Relaxed structures from a DFT study of one Cl2 molecule in organosilicate glass (SiCOH) with one methyl group to three Si (modelled as Si30C10O55H30)

They can include metastable forms, forms that only their symmetry keeps from distorting, and reference structures, such as a clean host or a free molecule. Many lattices were held, and may come from another functional. Learned potentials proposed many of the starting structures, and made any amorphous part.

A cell of the film with one added Cl2 (10 C, 2 Cl, 30 H, 55 O and 30 Si atoms), relaxed in r2SCAN+rVV10:
127
Lattice="11.9512 -0.0943 0.067 -0.0942 12.1278 0.0674 0.0664 0.0679 11.9111" pbc="T T T"
O 2.618 5.85 0.115
Si 2.775 2.346 0.169
Si 9.544 11.71 0.285
O 2.99 10.585 0.432
O 8.786 3.566 0.596
Si 8.387 5.148 0.626
C 7.866 11.039 0.596
O 3.501 1.032 0.774
O 9.755 6.024 0.842
H 7.912 9.993 0.916
O 0.344 6.833 1.235
O 1.864 2.986 1.323
H 7.34 11.614 1.363
O 11.579 4.258 1.481
Si 2.778 11.792 1.493
O 10.525 11.509 1.581
O 1.176 12.012 1.648
Si 11.07 5.764 1.739
H 6.29 4.893 1.843
C 7.216 5.456 2.002
O 11.55 1.775 2.112
Si 0.491 3.201 2.114
H 6.958 6.518 2.074
Si 11.796 0.19 2.262
Cl 3.01 7.725 2.925
H 7.651 5.144 2.958
H 4.608 11.189 3.027
H 4.26 2.657 3.125
H 9.655 8.581 3.095
C 3.528 11.352 3.102
H 5.331 1.251 3.203
O 10.687 5.941 3.3
H 11.402 8.478 3.35
H 8.58 10.893 3.371
H 5.968 2.86 3.546
H 3.073 10.422 3.452
O 0.888 3.577 3.626
H 10.581 10.018 3.551
C 5.096 2.206 3.674
C 10.483 8.947 3.711
H 8.027 0.299 3.908
H 5.531 5.843 3.854
O 11.697 11.993 3.91
H 3.333 12.113 3.861
H 6.99 10.938 4.147
C 8.005 11.351 4.178
Cl 2.017 8.217 4.576
O 2.765 4.979 4.812
Si 10.607 5.641 4.889
C 5.393 6.134 4.896
H 5.111 7.191 4.911
Si 1.304 4.313 4.997
O 10.803 1.988 5.138
O 9.654 4.356 5.186
Si 11.417 0.491 5.282
O 0.157 5.401 5.356
H 6.354 6.028 5.411
Si 4.743 2.104 5.477
Si 10.201 8.56 5.483
O 9.985 6.939 5.635
Si 4.127 5.099 5.713
O 3.309 1.404 5.845
Si 8.736 11.037 5.844
O 8.314 2.175 5.899
Si 9.749 2.922 5.941
O 10.229 11.667 6.031
O 0.807 0.649 6.111
O 4.709 3.62 6.061
O 8.923 9.42 6.08
O 1.406 3.231 6.196
O 5.879 1.246 6.25
H 4.458 9.002 6.413
O 11.515 8.962 6.363
Si 1.907 1.738 6.579
Si 7.377 1.239 6.853
O 7.8 11.819 6.936
H 4.287 10.655 7.021
O 3.726 5.758 7.128
C 4.46 9.615 7.32
O 10.241 3.108 7.466
Si 0.073 9.161 7.819
O 1.686 9.227 7.768
H 5.454 9.552 7.774
O 1.286 5.984 8.104
H 5.858 6.741 8.105
O 2.055 1.661 8.188
O 7.427 1.878 8.32
H 7.62 6.594 8.268
Si 2.868 6.04 8.437
Si 3.148 9.066 8.473
O 11.432 10.369 8.63
O 11.501 7.785 8.729
C 6.687 6.764 8.817
Si 10.679 3.652 8.919
O 10.759 5.271 8.894
H 5.071 0.55 8.965
O 3.283 7.513 8.963
Si 0.029 6.393 9.052
H 4.135 2.022 9.207
O 0.21 3.227 9.239
H 6.739 7.766 9.255
Si 1.075 1.887 9.461
O 6.362 4.014 9.489
C 4.972 1.44 9.595
Si 6.534 2.394 9.586
O 3.194 4.965 9.6
O 11.989 0.57 9.65
O 3.192 9.933 9.848
O 9.625 3.172 10.023
Si 11.602 11.145 10.034
Si 6.516 5.504 10.138
H 4.73 1.094 10.602
O 0.519 6.377 10.594
O 1.953 2.002 10.8
O 0.865 10.631 10.835
O 7.412 2.083 10.926
O 10.251 11.024 10.903
Si 3.748 5.075 11.124
O 7.824 5.61 11.098
O 5.207 5.766 11.108
Si 2.26 9.9 11.169
Si 8.914 2.534 11.326
O 1.94 8.391 11.628
H 7.339 11.154 11.588
O 3.912 3.562 11.69
O 9.714 1.245 11.837
Si 1.395 6.901 11.849

A cell of the film with one added Cl2 (10 C, 2 Cl, 30 H, 55 O and 30 Si atoms), relaxed in r2SCAN+rVV10:
127
Lattice="11.9512 -0.0943 0.067 -0.0942 12.1278 0.0674 0.0664 0.0679 11.9111" pbc="T T T"
O 2.571 5.821 0.129
Si 2.769 2.339 0.189
Si 9.562 11.714 0.233
O 3.002 10.585 0.445
C 7.864 11.068 0.436
O 8.866 3.525 0.599
Si 8.415 5.087 0.723
H 7.888 10.008 0.707
O 3.478 1.019 0.805
O 9.756 6.024 0.849
Cl 5.369 7.759 0.971
O 0.341 6.885 1.242
H 7.303 11.606 1.206
O 1.857 2.977 1.342
O 11.613 4.307 1.479
Si 2.698 11.788 1.487
O 1.087 12.033 1.515
O 10.44 11.55 1.608
Si 11.078 5.802 1.745
O 11.509 1.815 2.087
Si 0.479 3.222 2.115
H 6.382 4.865 2.065
Si 11.752 0.228 2.225
C 7.388 5.265 2.232
H 7.296 6.311 2.536
Cl 5.895 8.967 2.468
H 4.305 2.503 3.036
H 7.845 4.711 3.06
H 9.722 8.587 3.086
H 5.28 1.039 3.213
H 4.338 11.168 3.229
C 3.26 11.327 3.169
O 10.687 5.976 3.303
H 6.024 2.625 3.432
H 11.466 8.545 3.382
H 2.772 10.382 3.437
H 8.435 10.804 3.379
C 5.114 2.04 3.612
O 0.859 3.58 3.636
H 10.584 10.057 3.554
C 10.521 8.984 3.721
H 5.441 6.021 3.81
H 8.073 0.299 3.86
O 11.745 12.044 3.875
H 2.969 12.072 3.915
H 6.907 11.06 4.248
C 7.961 11.362 4.19
O 2.74 5.017 4.771
C 5.24 6.319 4.841
H 4.772 7.307 4.806
Si 10.603 5.679 4.891
Si 1.289 4.342 4.988
O 10.8 2.014 5.112
Si 11.437 0.526 5.249
O 9.659 4.387 5.186
Si 4.77 2.103 5.416
O 0.156 5.442 5.351
H 6.198 6.407 5.364
Si 10.225 8.595 5.49
Si 4.117 5.126 5.649
O 9.985 6.975 5.637
O 3.323 1.471 5.846
Si 8.747 11.067 5.838
O 8.319 2.212 5.902
Si 9.758 2.949 5.93
O 4.797 3.666 5.856
O 10.248 11.688 5.976
O 0.82 0.695 6.088
O 8.943 9.454 6.085
O 1.408 3.278 6.201
O 5.888 1.273 6.251
H 4.462 9.011 6.373
O 11.547 8.981 6.36
Si 1.915 1.785 6.574
Si 7.385 1.276 6.857
O 7.835 11.863 6.944
H 4.33 10.648 7.034
O 3.721 5.628 7.131
C 4.491 9.597 7.297
O 10.274 3.124 7.448
H 5.494 9.504 7.726
Si 0.107 9.177 7.812
O 1.723 9.226 7.812
O 1.293 6.004 8.105
O 2.061 1.698 8.183
H 5.957 6.712 8.151
O 7.416 1.92 8.323
Si 2.877 5.999 8.426
H 7.71 6.566 8.398
Si 3.201 9.035 8.471
O 11.464 10.398 8.6
O 11.509 7.811 8.723
Si 10.69 3.68 8.903
O 10.767 5.297 8.874
C 6.752 6.742 8.901
O 3.347 7.469 8.915
H 5.135 0.486 9.044
Si 0.034 6.42 9.046
H 4.152 1.938 9.217
O 0.21 3.247 9.254
H 6.783 7.748 9.333
Si 1.085 1.909 9.463
O 0.061 0.677 9.58
C 4.999 1.395 9.64
Si 6.537 2.388 9.617
O 6.325 4.006 9.563
O 3.157 4.936 9.614
O 3.305 9.87 9.865
O 9.607 3.22 9.988
Si 11.664 11.147 10.013
Si 6.501 5.491 10.215
O 0.504 6.405 10.595
H 4.751 1.079 10.655
O 1.966 2.018 10.8
O 0.965 10.631 10.75
O 7.445 2.077 10.935
O 10.348 10.981 10.925
Si 3.703 5.058 11.137
O 5.143 5.796 11.111
Si 2.329 9.883 11.154
Si 8.957 2.532 11.296
O 7.736 5.57 11.259
H 7.383 11.23 11.404
O 1.972 8.386 11.625
O 9.791 1.237 11.727
O 3.912 3.556 11.718
Si 1.386 6.914 11.851

A cell of the film with one added Cl2 (10 C, 2 Cl, 30 H, 55 O and 30 Si atoms), relaxed in r2SCAN+rVV10:
127
Lattice="11.9512 -0.0943 0.067 -0.0942 12.1278 0.0674 0.0664 0.0679 11.9111" pbc="T T T"
O 2.615 5.844 0.112
Si 2.778 2.35 0.179
Si 9.543 11.705 0.288
O 2.989 10.604 0.428
O 8.806 3.563 0.588
Si 8.404 5.143 0.638
C 7.863 11.02 0.56
O 3.5 1.037 0.792
O 9.769 6.03 0.83
H 7.915 9.976 0.887
O 1.866 2.985 1.334
O 0.361 6.844 1.254
H 7.306 11.591 1.308
O 11.591 4.271 1.472
Si 2.751 11.8 1.493
O 10.496 11.521 1.609
O 1.145 12.029 1.603
Si 11.079 5.775 1.736
Cl 4.763 8.191 1.827
H 6.306 4.945 1.871
O 11.534 1.792 2.109
Si 0.488 3.21 2.114
C 7.275 5.42 2.056
H 7.101 6.485 2.229
Si 11.783 0.208 2.258
Cl 3.124 7.71 2.828
H 7.702 4.992 2.97
H 4.255 2.616 3.104
H 9.776 8.57 3.063
H 4.508 11.151 3.103
C 3.43 11.338 3.13
H 5.297 1.191 3.201
O 10.683 5.944 3.294
H 11.508 8.495 3.411
H 8.596 10.893 3.352
H 5.968 2.793 3.51
H 2.94 10.413 3.452
O 0.879 3.587 3.628
H 10.654 10.022 3.564
C 5.085 2.159 3.656
C 10.563 8.951 3.723
H 8.048 0.306 3.875
H 5.524 5.893 3.855
O 11.726 12.016 3.907
H 3.219 12.098 3.886
H 6.999 10.952 4.113
C 8.016 11.359 4.151
O 2.757 5.013 4.795
Si 10.603 5.651 4.884
C 5.393 6.157 4.906
Si 1.303 4.33 4.992
H 5.128 7.217 4.952
O 10.8 1.995 5.136
O 9.657 4.362 5.183
Si 11.423 0.502 5.279
O 0.159 5.425 5.347
H 6.356 6.024 5.411
Si 4.74 2.098 5.461
Si 10.212 8.566 5.485
O 9.976 6.946 5.626
Si 4.123 5.108 5.699
O 3.306 1.41 5.85
Si 8.738 11.043 5.82
O 8.314 2.185 5.904
Si 9.75 2.931 5.941
O 4.711 3.625 6.011
O 8.919 9.425 6.047
O 10.234 11.666 6.009
O 0.803 0.667 6.12
O 5.879 1.252 6.246
O 1.416 3.251 6.192
H 4.344 9.034 6.35
O 11.506 8.961 6.386
Si 1.907 1.755 6.583
Si 7.377 1.24 6.848
O 7.804 11.821 6.917
H 4.299 10.658 7.048
O 3.708 5.728 7.127
C 4.432 9.596 7.286
O 10.25 3.124 7.462
H 5.444 9.458 7.675
Si 0.063 9.165 7.838
O 1.676 9.232 7.817
O 1.275 5.992 8.12
H 5.884 6.726 8.101
O 2.056 1.678 8.191
O 7.424 1.864 8.322
H 7.645 6.608 8.29
Si 2.86 6.027 8.44
Si 3.152 9.054 8.479
O 11.416 10.383 8.631
C 6.701 6.764 8.825
O 11.484 7.793 8.752
Si 10.68 3.659 8.922
O 10.752 5.278 8.915
H 5.042 0.578 8.951
O 3.294 7.497 8.957
Si 0.02 6.404 9.071
H 4.131 2.059 9.228
O 0.211 3.237 9.245
H 6.729 7.769 9.261
Si 1.078 1.897 9.469
O 6.382 4.016 9.49
C 4.964 1.459 9.597
Si 6.537 2.395 9.587
O 3.184 4.951 9.602
O 11.993 0.579 9.66
O 3.24 9.911 9.859
O 9.621 3.162 10.013
Si 11.615 11.15 10.034
Si 6.522 5.505 10.145
H 4.728 1.102 10.602
O 0.513 6.391 10.612
O 1.958 2.011 10.806
O 0.898 10.63 10.799
O 7.411 2.08 10.928
O 10.281 11.015 10.928
Si 3.746 5.072 11.123
O 7.813 5.616 11.126
O 5.202 5.766 11.096
Si 2.284 9.899 11.163
Si 8.917 2.528 11.321
H 7.367 11.122 11.532
O 1.95 8.398 11.637
O 3.918 3.564 11.702
O 9.713 1.237 11.83
Si 1.404 6.909 11.859

A cell of the film with one added Cl2 (10 C, 2 Cl, 30 H, 55 O and 30 Si atoms), relaxed in r2SCAN+rVV10:
127
Lattice="11.9512 -0.0943 0.067 -0.0942 12.1278 0.0674 0.0664 0.0679 11.9111" pbc="T T T"
O 2.613 5.848 0.103
Si 2.768 2.349 0.199
Si 9.597 11.762 0.344
O 3.009 10.629 0.414
O 8.73 3.586 0.624
Si 8.356 5.173 0.602
C 7.894 11.159 0.663
O 9.74 6.039 0.793
O 3.49 1.059 0.863
H 7.896 10.142 1.066
O 1.829 3.022 1.312
O 0.349 6.791 1.27
H 7.386 11.816 1.375
O 11.506 4.231 1.464
Si 2.803 11.781 1.532
O 10.567 11.493 1.636
Si 11.033 5.751 1.723
H 6.26 4.976 1.832
O 1.208 11.984 1.751
C 7.187 5.544 1.966
H 6.931 6.608 1.987
Si 0.458 3.212 2.112
O 11.567 1.756 2.156
Si 11.821 0.18 2.334
H 7.622 5.275 2.935
H 4.374 2.534 3.03
H 9.821 8.587 3.021
H 4.668 11.078 2.983
C 3.589 11.219 3.091
H 5.375 1.095 3.261
O 10.603 5.918 3.275
H 3.152 10.245 3.341
H 8.765 11.045 3.333
H 11.542 8.437 3.405
H 6.075 2.7 3.482
H 10.749 10.001 3.533
C 5.173 2.097 3.64
O 0.835 3.623 3.618
C 10.611 8.935 3.694
H 5.46 6.038 3.812
H 8.218 0.454 3.869
H 3.396 11.893 3.929
H 7.129 11.117 3.999
O 11.688 12.005 3.986
C 8.151 11.5 4.112
O 2.71 5.058 4.732
H 4.701 7.355 4.704
C 5.197 6.385 4.814
Si 10.556 5.67 4.877
Si 1.262 4.382 4.968
O 10.789 2.023 5.172
O 9.634 4.38 5.237
Si 11.421 0.536 5.347
O 0.124 5.481 5.321
Si 4.767 2.173 5.431
H 6.122 6.53 5.38
Si 10.207 8.588 5.449
Si 4.074 5.191 5.625
O 9.932 6.976 5.602
O 3.308 1.537 5.816
Si 8.762 11.098 5.803
O 4.773 3.742 5.853
O 8.307 2.203 5.967
Si 9.742 2.95 5.992
O 8.913 9.473 5.96
O 10.236 11.725 6.128
O 0.824 0.732 6.153
O 1.386 3.325 6.189
O 5.85 1.349 6.313
H 4.407 8.988 6.399
O 11.477 8.986 6.384
Si 1.918 1.845 6.582
Si 7.355 1.25 6.883
O 7.738 11.812 6.872
H 4.241 10.637 7.024
O 3.643 5.695 7.094
C 4.417 9.593 7.31
O 10.252 3.124 7.513
H 5.417 9.527 7.75
Si 0.038 9.16 7.836
O 1.651 9.215 7.811
H 5.914 6.102 7.861
O 1.241 5.97 8.128
O 2.101 1.784 8.189
H 7.621 6.433 8.222
O 7.44 1.778 8.391
Si 2.83 6.004 8.426
Si 3.124 9.034 8.48
C 6.604 6.46 8.628
O 11.453 7.777 8.724
O 11.402 10.361 8.665
O 3.272 7.473 8.941
H 6.358 7.501 8.851
Si 10.674 3.657 8.976
O 10.73 5.275 8.966
Si 11.95 6.311 9.148
Cl 7.958 9.966 9.12
H 5.246 0.246 9.238
H 4.211 1.677 9.191
O 0.207 3.242 9.307
O 0.104 0.662 9.525
Si 1.109 1.915 9.47
O 6.323 3.846 9.619
O 3.167 4.933 9.591
C 5.042 1.208 9.723
Si 6.556 2.237 9.688
O 3.204 9.878 9.867
Si 11.628 11.167 10.041
O 9.61 3.166 10.066
Si 6.49 5.391 10.113
Cl 8.503 8.544 10.399
O 0.507 6.433 10.615
H 4.733 0.988 10.746
O 1.979 1.966 10.819
O 0.886 10.634 10.835
O 10.301 11.112 10.948
O 7.478 1.949 11.001
Si 3.732 5.062 11.111
O 7.803 5.59 11.056
O 5.194 5.744 11.069
Si 2.272 9.898 11.187
Si 8.94 2.524 11.388
H 7.38 11.226 11.647
O 3.904 3.557 11.703
O 1.94 8.41 11.713
O 9.821 1.306 11.938
Si 1.397 6.91 11.877

A cell of the film with one added Cl2 (10 C, 2 Cl, 30 H, 55 O and 30 Si atoms), relaxed in r2SCAN+rVV10:
127
Lattice="11.9512 -0.0943 0.067 -0.0942 12.1278 0.0674 0.0664 0.0679 11.9111" pbc="T T T"
Si 2.673 2.175 0.126
Si 9.536 11.791 0.21
O 2.555 5.66 0.345
O 2.887 10.5 0.319
C 7.799 11.27 0.48
O 8.929 3.52 0.619
O 3.459 0.898 0.749
Si 8.478 5.083 0.771
H 7.753 10.227 0.811
O 9.817 6.013 0.887
O 0.366 6.933 1.178
H 7.31 11.893 1.234
O 1.893 2.859 1.35
Si 2.65 11.671 1.408
O 11.734 4.323 1.472
O 1.054 11.997 1.507
O 10.398 11.653 1.595
Si 11.163 5.807 1.739
H 6.474 4.769 2.14
Si 11.745 0.249 2.237
O 11.555 1.851 2.187
Si 0.563 3.238 2.156
C 7.431 5.284 2.265
H 7.221 6.342 2.449
H 4.354 2.136 2.901
H 9.687 8.569 3.014
H 4.318 10.809 3.009
C 3.26 11.086 3.037
H 7.931 4.878 3.152
H 5.315 0.7 3.28
H 6.071 2.296 3.282
O 10.826 5.978 3.302
H 11.429 8.58 3.312
H 2.689 10.185 3.292
H 8.54 10.999 3.395
C 5.156 1.747 3.537
H 10.507 10.071 3.455
O 0.996 3.684 3.645
C 10.474 9.002 3.641
H 5.257 6.367 3.834
H 3.102 11.812 3.839
H 8.079 0.443 3.924
O 11.723 11.991 3.872
H 6.977 11.134 4.212
C 8.012 11.498 4.21
Si 10.644 5.689 4.879
C 5.268 6.437 4.925
O 2.763 5.142 4.967
O 10.841 2.009 5.071
Si 1.337 4.392 5.062
O 9.709 4.383 5.132
Si 11.468 0.519 5.241
H 4.872 7.419 5.205
Si 4.82 2.051 5.315
H 6.307 6.381 5.266
O 0.165 5.455 5.426
Si 10.182 8.617 5.413
O 4.915 3.655 5.529
O 9.95 6.993 5.534
Si 4.241 5.119 5.673
O 3.367 1.506 5.831
O 8.337 2.242 5.839
Si 9.792 2.946 5.877
Si 8.77 11.145 5.857
O 0.875 0.686 6.04
O 8.929 9.514 6.013
O 10.29 11.715 6.034
H 4.382 9.681 6.129
O 5.917 1.296 6.243
O 1.423 3.261 6.215
O 11.514 8.935 6.289
Si 1.955 1.771 6.563
Si 7.409 1.358 6.85
O 7.883 11.948 6.991
C 4.461 10.023 7.166
H 4.357 11.114 7.161
O 4.072 5.337 7.274
O 10.277 3.073 7.409
H 5.464 9.78 7.532
O 1.685 9.619 7.621
Cl 8.151 5.837 7.738
Si 0.143 9.14 7.711
O 2.087 1.617 8.173
O 1.6 5.657 8.152
Si 3.164 9.255 8.206
O 7.408 2.13 8.262
O 3.314 7.64 8.274
Si 3.155 6.041 8.379
Cl 8.968 7.497 8.431
O 0.066 7.741 8.506
O 11.199 10.086 8.642
O 11.015 5.208 8.749
H 5.9 7.096 8.655
Si 10.733 3.623 8.851
Si 0.333 6.238 8.979
H 5.284 0.546 9.05
H 4.192 1.928 9.142
O 0.151 3.005 9.252
O 0.089 0.383 9.393
Si 1.038 1.678 9.417
C 5.062 1.464 9.607
Si 6.547 2.541 9.599
O 6.286 4.159 9.647
C 6.052 7.144 9.733
O 3.254 9.819 9.736
O 3.56 5.478 9.827
H 6.885 7.822 9.925
O 9.608 3.355 9.96
Si 11.553 10.921 9.979
H 5.161 7.587 10.187
H 4.808 1.166 10.626
Si 6.386 5.526 10.559
O 0.645 6.234 10.57
O 0.829 10.305 10.685
O 1.802 1.724 10.831
O 7.476 2.175 10.892
Si 2.293 9.732 11.032
O 10.277 10.942 10.959
Si 8.997 2.602 11.25
O 7.822 5.596 11.304
Si 3.761 5.003 11.357
O 3.704 3.393 11.465
O 2.171 8.193 11.495
H 7.293 11.427 11.463
O 9.849 1.282 11.588
O 5.266 5.406 11.772
Si 1.462 6.798 11.848

A cell of the film with one added Cl2 (10 C, 2 Cl, 30 H, 55 O and 30 Si atoms), relaxed in r2SCAN+rVV10:
127
Lattice="11.9512 -0.0943 0.067 -0.0942 12.1278 0.0674 0.0664 0.0679 11.9111" pbc="T T T"
O 2.599 5.83 0.122
Si 2.77 2.324 0.184
Si 9.608 11.738 0.313
O 3.019 10.609 0.384
O 8.746 3.55 0.631
Si 8.34 5.13 0.61
C 7.902 11.129 0.603
O 9.713 6.017 0.791
O 3.49 1.034 0.852
H 7.902 10.111 1.002
O 0.32 6.788 1.247
O 1.812 2.985 1.284
H 7.384 11.782 1.313
O 11.507 4.222 1.434
Si 2.782 11.756 1.502
O 10.545 11.481 1.631
Si 11.017 5.734 1.707
O 1.182 11.976 1.678
H 6.249 4.907 1.853
C 7.168 5.491 1.976
H 6.896 6.551 1.985
O 11.546 1.748 2.144
Si 0.448 3.198 2.087
Si 11.812 0.171 2.306
H 4.468 2.32 2.945
H 7.609 5.24 2.947
H 9.833 8.571 3.002
H 4.575 10.971 3.004
C 3.503 11.171 3.083
H 5.448 0.892 3.299
O 10.598 5.89 3.262
H 3.008 10.223 3.325
H 8.759 11.017 3.317
H 6.155 2.503 3.436
H 11.554 8.412 3.381
H 10.769 9.979 3.513
C 5.243 1.917 3.605
O 0.838 3.619 3.587
C 10.627 8.915 3.674
H 8.219 0.43 3.849
H 5.377 6.218 3.825
H 3.325 11.858 3.915
H 7.13 11.094 3.998
O 11.721 11.995 3.959
C 8.152 11.477 4.099
O 2.721 5.053 4.703
Si 1.275 4.372 4.938
Si 10.565 5.649 4.865
C 5.188 6.424 4.881
H 4.713 7.408 4.947
O 10.806 2.005 5.159
O 9.646 4.36 5.235
Si 11.444 0.519 5.323
O 0.136 5.467 5.301
Si 4.803 2.112 5.377
H 6.151 6.473 5.398
Si 10.225 8.569 5.43
Si 4.092 5.143 5.594
O 9.945 6.958 5.588
O 4.836 3.705 5.687
O 3.331 1.524 5.79
Si 8.779 11.08 5.786
O 8.932 9.455 5.941
O 8.324 2.176 5.959
Si 9.757 2.926 5.984
O 0.847 0.714 6.129
O 10.258 11.703 6.095
O 1.401 3.307 6.151
O 5.865 1.324 6.318
H 4.282 9.217 6.272
O 11.498 8.968 6.36
Si 1.939 1.832 6.552
Si 7.373 1.225 6.88
O 7.766 11.79 6.868
O 3.652 5.49 7.106
H 4.334 10.729 7.185
C 4.421 9.639 7.272
O 10.266 3.096 7.506
H 5.438 9.407 7.604
Si 0.056 9.146 7.813
O 1.67 9.202 7.801
H 5.895 6.124 7.875
O 1.253 5.956 8.099
O 2.119 1.781 8.16
H 7.618 6.385 8.222
O 7.453 1.761 8.386
Si 2.842 5.944 8.398
Si 3.156 9.004 8.436
C 6.606 6.442 8.64
O 11.413 10.35 8.63
O 11.469 7.764 8.7
O 3.334 7.427 8.817
O 10.743 5.26 8.94
H 6.402 7.486 8.886
Si 10.687 3.642 8.964
Si 0.012 6.391 9.055
Cl 8.048 9.857 9.102
H 4.234 1.571 9.156
H 5.31 0.175 9.292
O 0.221 3.23 9.295
Si 1.127 1.903 9.443
O 0.121 0.651 9.492
O 6.287 3.817 9.604
O 3.131 4.921 9.616
C 5.066 1.152 9.726
Si 6.557 2.213 9.678
O 3.255 9.793 9.854
Si 11.657 11.152 10.006
O 9.622 3.166 10.06
Si 6.47 5.358 10.111
Cl 8.606 8.463 10.404
O 0.517 6.417 10.592
H 4.742 0.968 10.752
O 2.003 1.944 10.788
O 0.936 10.617 10.765
O 10.348 11.084 10.937
O 7.485 1.946 10.991
Si 3.717 5.046 11.125
O 7.78 5.529 11.063
O 5.177 5.729 11.064
Si 2.3 9.863 11.155
Si 8.953 2.509 11.375
H 7.399 11.199 11.582
O 3.905 3.542 11.712
O 1.936 8.391 11.702
O 9.836 1.28 11.896
Si 1.385 6.893 11.869

A cell of the film (10 C, 30 H, 55 O and 30 Si atoms), relaxed in r2SCAN+rVV10:
125
Lattice="11.9512 -0.0943 0.067 -0.0942 12.1278 0.0674 0.0664 0.0679 11.9111" pbc="T T T"
O 2.629 5.836 0.116
Si 2.781 2.344 0.196
Si 9.548 11.712 0.296
O 3 10.608 0.413
O 8.786 3.577 0.608
Si 8.402 5.164 0.621
C 7.866 11.04 0.588
O 3.5 1.034 0.822
O 9.779 6.033 0.82
H 7.905 9.993 0.906
O 1.868 2.992 1.345
O 0.378 6.818 1.272
H 7.331 11.615 1.349
O 11.575 4.253 1.475
Si 2.774 11.78 1.506
O 10.524 11.503 1.596
Si 11.078 5.763 1.739
O 1.173 12 1.666
H 6.304 4.956 1.845
C 7.243 5.498 2.003
O 11.549 1.772 2.108
Si 0.484 3.201 2.119
H 7.01 6.565 2.076
Si 11.793 0.189 2.275
H 7.674 5.174 2.957
H 4.588 11.093 3.028
H 4.287 2.591 3.087
H 9.773 8.577 3.055
C 3.506 11.243 3.099
H 5.295 1.144 3.223
O 10.662 5.93 3.292
H 8.647 10.924 3.349
H 11.502 8.468 3.411
H 3.054 10.279 3.36
H 6.002 2.737 3.496
O 0.854 3.579 3.637
H 10.676 10.012 3.56
C 5.104 2.128 3.653
C 10.564 8.943 3.718
H 8.129 0.351 3.868
H 5.541 5.864 3.85
H 3.296 11.938 3.917
O 11.693 12.01 3.927
H 7.038 11.022 4.079
C 8.065 11.402 4.139
H 4.823 7.244 4.682
O 2.725 5.018 4.782
C 5.271 6.257 4.832
Si 10.581 5.65 4.885
Si 1.276 4.334 4.995
O 10.793 2.001 5.154
O 9.639 4.362 5.198
Si 11.416 0.508 5.3
O 0.134 5.427 5.353
H 6.191 6.378 5.413
Si 4.747 2.123 5.456
Si 10.201 8.567 5.477
O 9.952 6.949 5.62
Si 4.095 5.137 5.672
O 3.306 1.452 5.849
Si 8.743 11.057 5.821
O 8.308 2.187 5.926
Si 9.742 2.935 5.961
O 4.734 3.67 5.955
O 8.91 9.436 6.031
O 0.81 0.679 6.122
O 10.234 11.68 6.055
O 1.399 3.266 6.206
O 5.866 1.285 6.275
H 4.473 8.953 6.424
O 11.49 8.958 6.387
Si 1.906 1.774 6.59
Si 7.368 1.24 6.864
O 7.779 11.816 6.903
H 4.275 10.616 7.001
O 3.696 5.725 7.119
C 4.455 9.582 7.32
O 10.245 3.128 7.482
Si 0.065 9.154 7.832
O 1.679 9.212 7.786
H 5.445 9.539 7.783
O 1.273 5.969 8.131
H 5.86 6.7 8.09
O 2.059 1.694 8.198
O 7.433 1.835 8.35
H 7.624 6.577 8.257
Si 2.859 6.014 8.442
Si 3.143 9.04 8.477
O 11.432 10.37 8.639
C 6.688 6.739 8.802
O 11.494 7.784 8.751
Si 10.676 3.655 8.944
O 10.752 5.274 8.941
H 5.042 0.56 8.965
O 3.284 7.486 8.963
Si 0.024 6.397 9.083
H 6.726 7.745 9.232
H 4.131 2.036 9.266
O 0.204 3.226 9.27
Si 1.084 1.893 9.481
O 6.381 3.994 9.492
O 0.063 0.657 9.597
C 4.968 1.434 9.62
Si 6.541 2.374 9.607
O 3.197 4.94 9.603
O 3.201 9.904 9.853
O 9.615 3.162 10.036
Si 11.612 11.14 10.042
Si 6.526 5.489 10.133
H 4.743 1.067 10.625
O 0.525 6.397 10.621
O 1.964 1.999 10.821
O 0.868 10.604 10.836
O 10.261 11.033 10.914
O 7.41 2.073 10.953
Si 3.757 5.061 11.126
O 7.832 5.611 11.092
O 5.215 5.751 11.098
Si 2.271 9.89 11.174
Si 8.912 2.533 11.347
H 7.353 11.159 11.572
O 3.923 3.553 11.708
O 1.965 8.391 11.675
O 9.717 1.249 11.862
Si 1.416 6.899 11.873
